Relaxed point defects in ZnP2 (P43212)

Each is one defect in a periodic cell, named by the atoms that it adds and removes. Nearby atoms may have rearranged, and its site needn't be the most stable one. Unless it was free, the lattice is the bulk crystal's, which may come from another functional.

One interstitial Pd atom (P64PdZn32, charge +2), loosely relaxed in r2SCAN:
97
Lattice="10.1184 0 0 0 10.1184 0 0 0 18.4323" pbc="T T T"
Pd 4.491 3.092 0.788
Zn 3.177 0.621 0.938
Zn 8.265 0.745 0.933
Zn 3.185 5.853 0.892
Zn 8.316 5.887 0.928
P 1.492 4.172 1.095
P 1.491 9.121 1.113
P 6.571 9.182 1.1
P 6.623 4.102 1.203
P 2.484 2.612 2.263
P 9.986 4.99 2.338
P 2.424 7.584 2.329
P 7.479 7.624 2.3
P 4.941 10.029 2.343
P 10.005 10.027 2.32
P 7.505 2.497 2.372
P 4.944 4.951 2.362
P 9.149 3.395 3.547
P 4.029 8.477 3.548
P 9.107 8.475 3.541
Zn 0.682 1.655 3.702
Zn 5.733 1.673 3.744
P 4.041 3.4 3.652
Zn 0.67 6.774 3.709
Zn 5.772 6.889 3.762
Zn 8.381 4.302 5.589
Zn 3.315 9.389 5.6
Zn 8.367 9.391 5.578
P 6.671 0.945 5.743
P 1.637 0.965 5.723
Zn 3.275 4.354 5.658
P 1.594 6.025 5.725
P 6.678 5.993 5.718
P 0.053 0.071 6.904
P 5.103 0.057 6.939
P 0.036 5.115 6.926
P 5.107 5.117 6.93
P 7.531 7.636 6.939
P 2.476 2.584 6.975
P 7.536 2.574 6.959
P 2.471 7.642 6.952
P 5.974 8.546 8.146
P 0.911 8.564 8.139
P 0.908 3.499 8.156
P 5.978 3.498 8.151
Zn 4.284 1.813 8.315
Zn 9.339 1.809 8.302
Zn 4.273 6.869 8.306
Zn 9.338 6.874 8.291
Zn 1.838 4.275 10.166
Zn 6.894 4.277 10.168
Zn 1.833 9.331 10.168
Zn 6.897 9.327 10.166
P 3.525 0.905 10.324
P 8.585 0.902 10.318
P 3.522 5.971 10.329
P 8.584 5.969 10.312
P 0.092 0.04 11.545
P 5.153 0.041 11.543
P 2.62 2.479 11.507
P 7.676 2.475 11.501
P 0.095 5.11 11.533
P 5.151 5.108 11.547
P 2.614 7.542 11.521
P 7.682 7.541 11.503
P 0.996 1.614 12.729
P 6.05 1.617 12.731
P 0.984 6.679 12.735
P 6.056 6.684 12.725
Zn 4.362 3.309 12.881
Zn 9.434 3.306 12.856
Zn 4.368 8.381 12.897
Zn 9.421 8.37 12.888
Zn 6.823 0.692 14.733
Zn 1.746 5.781 14.749
Zn 6.845 5.792 14.72
Zn 1.747 0.709 14.752
P 3.432 4.088 14.898
P 8.54 4.091 14.88
P 8.521 9.136 14.919
P 3.476 9.16 14.955
P 5.001 5.053 16.027
P 7.708 2.436 16.086
P 2.543 2.479 16.137
P 10.08 4.985 16.111
P 2.583 7.527 16.147
P 7.64 7.519 16.14
P 10.083 10.034 16.129
P 5.049 10.057 16.147
Zn 5.981 3.347 17.25
P 4.152 6.611 17.334
P 9.197 6.597 17.334
P 4.028 1.529 17.37
P 9.211 1.535 17.361
Zn 0.765 3.238 17.488
Zn 0.775 8.275 17.485
Zn 5.851 8.284 17.494

One interstitial Pd atom (P64PdZn32), loosely relaxed in r2SCAN:
97
Lattice="10.1184 0 0 0 10.1184 0 0 0 18.4323" pbc="T T T"
Pd 5.584 1.803 0.74
Zn 3.152 0.771 0.945
Zn 8.243 0.803 0.938
Zn 3.212 5.833 0.944
Zn 8.293 5.837 0.947
P 1.515 4.141 1.095
P 6.577 4.118 1.123
P 1.507 9.186 1.101
P 6.55 9.19 1.108
P 2.42 2.584 2.302
P 4.955 5.015 2.336
P 10.023 5.014 2.341
P 2.42 7.625 2.301
P 7.489 7.618 2.298
P 10 10.08 2.322
P 7.512 2.58 2.36
P 4.966 10.05 2.372
P 4.039 3.458 3.535
P 9.102 8.51 3.52
P 9.162 3.47 3.578
P 4.034 8.481 3.551
Zn 0.69 1.75 3.686
Zn 5.735 1.768 3.711
Zn 0.672 6.818 3.687
Zn 5.74 6.805 3.686
Zn 8.351 9.43 5.549
Zn 3.284 4.377 5.557
Zn 8.365 4.374 5.583
Zn 3.299 9.424 5.57
P 1.606 0.992 5.705
P 6.658 1 5.725
P 1.592 6.064 5.715
P 6.662 6.055 5.709
P 0.033 0.097 6.897
P 5.093 0.097 6.916
P 2.464 2.623 6.933
P 0.036 5.164 6.924
P 5.089 5.157 6.899
P 2.461 7.685 6.945
P 7.522 7.686 6.934
P 7.525 2.625 6.95
P 0.908 3.533 8.139
P 5.958 3.541 8.138
P 0.899 8.602 8.139
P 5.963 8.591 8.14
Zn 9.329 1.844 8.279
Zn 4.26 1.85 8.279
Zn 4.266 6.903 8.277
Zn 9.32 6.916 8.281
Zn 1.836 4.287 10.155
Zn 6.887 4.29 10.159
Zn 1.826 9.349 10.161
Zn 6.891 9.349 10.158
P 3.518 0.926 10.303
P 8.583 0.925 10.306
P 3.526 5.98 10.302
P 8.574 5.992 10.298
P 0.082 0.056 11.543
P 5.142 0.059 11.532
P 2.613 2.491 11.501
P 7.67 2.491 11.498
P 0.088 5.128 11.516
P 5.146 5.118 11.539
P 2.611 7.545 11.491
P 7.672 7.556 11.499
P 0.984 1.63 12.728
P 6.046 1.623 12.728
P 0.987 6.685 12.723
P 6.048 6.693 12.724
Zn 4.358 3.319 12.882
Zn 9.429 3.335 12.851
Zn 4.351 8.376 12.87
Zn 9.415 8.376 12.892
Zn 6.802 0.698 14.748
Zn 1.737 5.776 14.75
Zn 6.825 5.789 14.739
Zn 1.738 0.711 14.754
P 3.42 4.082 14.891
P 8.528 4.098 14.871
P 3.424 9.123 14.885
P 8.504 9.133 14.92
P 4.982 5.04 16.049
P 2.57 2.461 16.136
P 7.669 2.465 16.077
P 10.075 4.984 16.102
P 2.559 7.516 16.137
P 4.996 10.014 16.077
P 10.066 10.046 16.119
P 7.633 7.514 16.153
P 4.117 1.488 17.303
P 9.186 1.554 17.337
Zn 5.907 3.361 17.311
P 4.119 6.609 17.342
P 9.194 6.592 17.344
Zn 0.775 3.234 17.486
Zn 0.77 8.293 17.49
Zn 5.824 8.295 17.489

One interstitial Pd atom (P64PdZn32, charge -2), relaxed in r2SCAN:
97
Lattice="10.1184 0 0 0 10.1184 0 0 0 18.4323" pbc="T T T"
Zn 3.141 0.714 0.847
Zn 3.128 6.026 0.781
Zn 8.338 0.744 0.906
P 1.305 4.164 0.93
Zn 8.276 5.859 0.919
P 6.673 4.138 1.114
P 1.49 9.124 1.1
P 6.589 9.224 1.076
P 1.836 2.262 1.935
Pd 3.336 3.952 2.014
P 7.586 2.531 2.234
P 4.946 0.007 2.267
P 9.973 5.031 2.306
P 2.427 7.614 2.309
P 7.484 7.647 2.278
P 10.005 10.014 2.35
P 5.257 5.033 2.553
P 9.087 3.454 3.531
P 9.114 8.443 3.53
P 4.06 8.569 3.5
Zn 5.931 1.641 3.653
Zn 0.566 1.717 3.749
Zn 0.708 6.752 3.677
Zn 5.785 6.973 3.749
P 4.584 3.476 3.905
Zn 8.328 4.392 5.54
Zn 3.32 9.446 5.546
Zn 8.416 9.367 5.581
P 6.746 0.934 5.718
P 1.619 1.01 5.716
Zn 3.379 4.381 5.65
P 1.639 6.035 5.718
P 6.662 6.094 5.763
P 0.075 0.071 6.924
P 5.137 0.089 6.897
P 7.559 2.622 6.92
P 0.049 5.14 6.9
P 2.514 7.683 6.934
P 2.491 2.625 6.965
P 5.129 5.198 7.021
P 7.56 7.679 6.997
P 0.909 3.52 8.146
P 6.005 3.512 8.147
P 0.943 8.567 8.145
P 5.982 8.603 8.161
Zn 4.305 1.838 8.278
Zn 9.339 1.832 8.269
Zn 4.293 6.946 8.34
Zn 9.368 6.884 8.301
Zn 1.826 4.29 10.162
Zn 6.899 4.281 10.164
Zn 1.841 9.35 10.159
Zn 6.896 9.36 10.165
P 3.524 0.922 10.296
P 8.571 0.926 10.292
P 3.501 5.988 10.312
P 8.576 5.976 10.31
P 0.077 0.053 11.519
P 5.139 0.054 11.528
P 2.618 2.493 11.494
P 7.68 2.489 11.501
P 0.079 5.113 11.542
P 5.13 5.106 11.522
P 2.616 7.563 11.507
P 7.675 7.555 11.495
P 0.988 1.618 12.722
P 6.049 1.622 12.729
P 0.989 6.688 12.729
P 6.042 6.678 12.716
Zn 4.359 3.314 12.887
Zn 9.413 3.309 12.889
Zn 4.366 8.379 12.881
Zn 9.416 8.375 12.881
Zn 6.776 5.759 14.745
Zn 1.744 0.71 14.752
Zn 6.805 0.708 14.755
Zn 1.751 5.776 14.752
P 3.439 4.083 14.908
P 8.446 4.068 14.884
P 8.497 9.134 14.896
P 3.441 9.159 14.886
P 10.026 5.015 16.029
P 7.587 2.45 16.148
P 2.551 2.458 16.127
P 5.006 4.984 16.117
P 2.563 7.534 16.125
P 7.604 7.509 16.112
P 10.072 10.036 16.097
P 5.004 10.061 16.092
P 9.191 1.54 17.304
P 4.114 1.55 17.328
Zn 0.694 3.248 17.345
P 9.18 6.601 17.312
P 4.164 6.66 17.281
Zn 5.792 3.247 17.546
Zn 0.747 8.257 17.49
Zn 5.854 8.328 17.471

One interstitial Pd atom (P64PdZn32, charge -1, atomic moments summing to 0.4 μB), relaxed in r2SCAN:
97
Lattice="10.1184 0 0 0 10.1184 0 0 0 18.4323" pbc="T T T"
Pd 5.588 1.809 0.742
Zn 3.153 0.766 0.946
Zn 8.236 0.79 0.931
Zn 3.215 5.834 0.948
Zn 8.29 5.839 0.951
P 1.528 4.142 1.094
P 6.593 4.128 1.123
P 1.518 9.19 1.105
P 6.567 9.184 1.108
P 2.415 2.573 2.302
P 7.512 2.566 2.35
P 4.964 5.02 2.326
P 10.037 5.027 2.331
P 2.421 7.615 2.309
P 7.485 7.598 2.31
P 4.971 10.053 2.346
P 10.01 10.087 2.31
P 4.04 3.458 3.524
P 9.098 8.516 3.517
P 9.162 3.483 3.566
P 4.029 8.473 3.551
Zn 0.678 1.755 3.683
Zn 5.729 1.762 3.695
Zn 0.665 6.829 3.685
Zn 5.728 6.804 3.686
Zn 3.285 4.381 5.546
Zn 8.347 9.43 5.547
Zn 8.363 4.378 5.577
Zn 3.292 9.42 5.564
P 1.6 0.993 5.706
P 6.651 1 5.723
P 1.587 6.065 5.714
P 6.656 6.054 5.712
P 0.03 0.089 6.904
P 5.089 0.086 6.918
P 2.471 2.625 6.927
P 7.529 2.625 6.946
P 5.087 5.145 6.908
P 0.032 5.156 6.93
P 2.464 7.683 6.946
P 7.527 7.684 6.935
P 0.911 3.526 8.138
P 5.958 3.529 8.142
P 0.899 8.591 8.142
P 5.963 8.583 8.142
Zn 4.262 1.845 8.275
Zn 9.332 1.844 8.275
Zn 4.268 6.9 8.274
Zn 9.322 6.914 8.28
Zn 1.836 4.289 10.15
Zn 6.885 4.29 10.158
Zn 1.824 9.349 10.159
Zn 6.888 9.351 10.156
P 3.511 0.927 10.301
P 8.577 0.927 10.302
P 3.519 5.984 10.3
P 8.568 5.992 10.296
P 0.074 0.053 11.538
P 5.134 0.056 11.529
P 2.611 2.493 11.501
P 7.67 2.493 11.5
P 0.083 5.126 11.511
P 5.138 5.116 11.536
P 2.611 7.55 11.495
P 7.673 7.559 11.499
P 0.984 1.625 12.727
P 6.045 1.619 12.728
P 0.985 6.683 12.723
P 6.049 6.688 12.722
Zn 4.356 3.317 12.886
Zn 9.431 3.333 12.852
Zn 4.352 8.372 12.877
Zn 9.413 8.376 12.894
Zn 6.83 5.789 14.741
Zn 1.741 0.71 14.757
Zn 6.803 0.699 14.753
Zn 1.737 5.777 14.753
P 3.42 4.085 14.895
P 8.533 4.099 14.873
P 3.428 9.125 14.892
P 8.509 9.136 14.925
P 2.567 2.461 16.133
P 7.665 2.469 16.081
P 4.985 5.049 16.052
P 10.077 4.99 16.11
P 2.554 7.518 16.139
P 4.999 10.024 16.089
P 10.071 10.051 16.126
P 7.632 7.515 16.154
P 4.123 1.503 17.311
P 9.186 1.56 17.339
Zn 5.91 3.377 17.327
P 4.119 6.614 17.344
P 9.196 6.599 17.348
Zn 0.776 3.235 17.492
Zn 0.77 8.296 17.502
Zn 5.825 8.296 17.496

One interstitial Pd atom (P64PdZn32, charge +1, atomic moments summing to 0.7 μB), loosely relaxed in r2SCAN:
97
Lattice="10.1184 0 0 0 10.1184 0 0 0 18.4323" pbc="T T T"
Pd 4.46 3.07 0.776
Zn 3.189 0.652 0.939
Zn 8.269 0.755 0.939
Zn 3.211 5.824 0.929
Zn 8.3 5.87 0.946
P 1.499 4.148 1.108
P 1.499 9.14 1.112
P 6.575 9.182 1.104
P 6.614 4.114 1.165
P 7.509 2.526 2.343
P 2.455 2.595 2.302
P 9.995 4.995 2.346
P 2.433 7.596 2.32
P 7.483 7.626 2.31
P 4.948 10.037 2.345
P 10.009 10.037 2.329
P 4.959 4.988 2.389
P 9.113 8.481 3.544
P 4.048 3.423 3.634
P 9.137 3.409 3.55
P 4.041 8.483 3.552
Zn 0.681 1.684 3.698
Zn 5.741 1.705 3.713
Zn 0.68 6.78 3.704
Zn 5.763 6.855 3.747
Zn 8.373 4.323 5.584
Zn 3.285 4.356 5.642
Zn 3.306 9.396 5.593
Zn 8.363 9.395 5.577
P 1.621 0.973 5.723
P 6.668 0.959 5.726
P 1.599 6.031 5.727
P 6.674 6.014 5.727
P 0.045 0.072 6.908
P 5.102 0.065 6.924
P 7.533 2.585 6.95
P 0.037 5.125 6.926
P 5.105 5.13 6.934
P 7.533 7.649 6.95
P 2.471 2.59 6.971
P 2.474 7.649 6.955
P 5.977 3.503 8.148
P 0.913 8.57 8.142
P 5.975 8.564 8.148
P 0.905 3.506 8.156
Zn 4.281 1.815 8.302
Zn 9.333 1.814 8.292
Zn 4.277 6.883 8.307
Zn 9.337 6.882 8.293
Zn 1.838 4.275 10.167
Zn 6.897 4.272 10.166
Zn 1.835 9.329 10.165
Zn 6.896 9.332 10.167
P 3.528 0.903 10.319
P 8.585 0.907 10.316
P 3.526 5.97 10.326
P 8.587 5.968 10.312
P 0.09 0.038 11.541
P 5.151 0.04 11.546
P 2.619 2.473 11.504
P 7.677 2.475 11.508
P 0.096 5.108 11.539
P 5.154 5.102 11.545
P 2.616 7.54 11.517
P 7.681 7.539 11.5
P 0.992 1.609 12.727
P 6.051 1.612 12.736
P 0.987 6.677 12.737
P 6.058 6.679 12.725
Zn 4.36 3.306 12.884
Zn 9.435 3.307 12.868
Zn 4.364 8.37 12.895
Zn 9.419 8.368 12.888
Zn 1.748 0.699 14.747
Zn 6.818 0.677 14.738
Zn 6.838 5.781 14.731
Zn 1.748 5.774 14.753
P 3.434 4.081 14.898
P 8.537 4.083 14.891
P 3.461 9.136 14.936
P 8.518 9.122 14.922
P 5.004 5.032 16.041
P 7.701 2.423 16.087
P 2.551 2.458 16.124
P 10.082 4.978 16.117
P 7.64 7.506 16.149
P 5.035 10.036 16.125
P 10.084 10.025 16.121
P 2.584 7.511 16.153
P 4.059 1.518 17.342
Zn 5.974 3.314 17.279
P 4.148 6.593 17.346
P 9.197 6.589 17.347
P 9.212 1.525 17.354
Zn 0.777 3.227 17.49
Zn 0.778 8.273 17.489
Zn 5.843 8.281 17.496
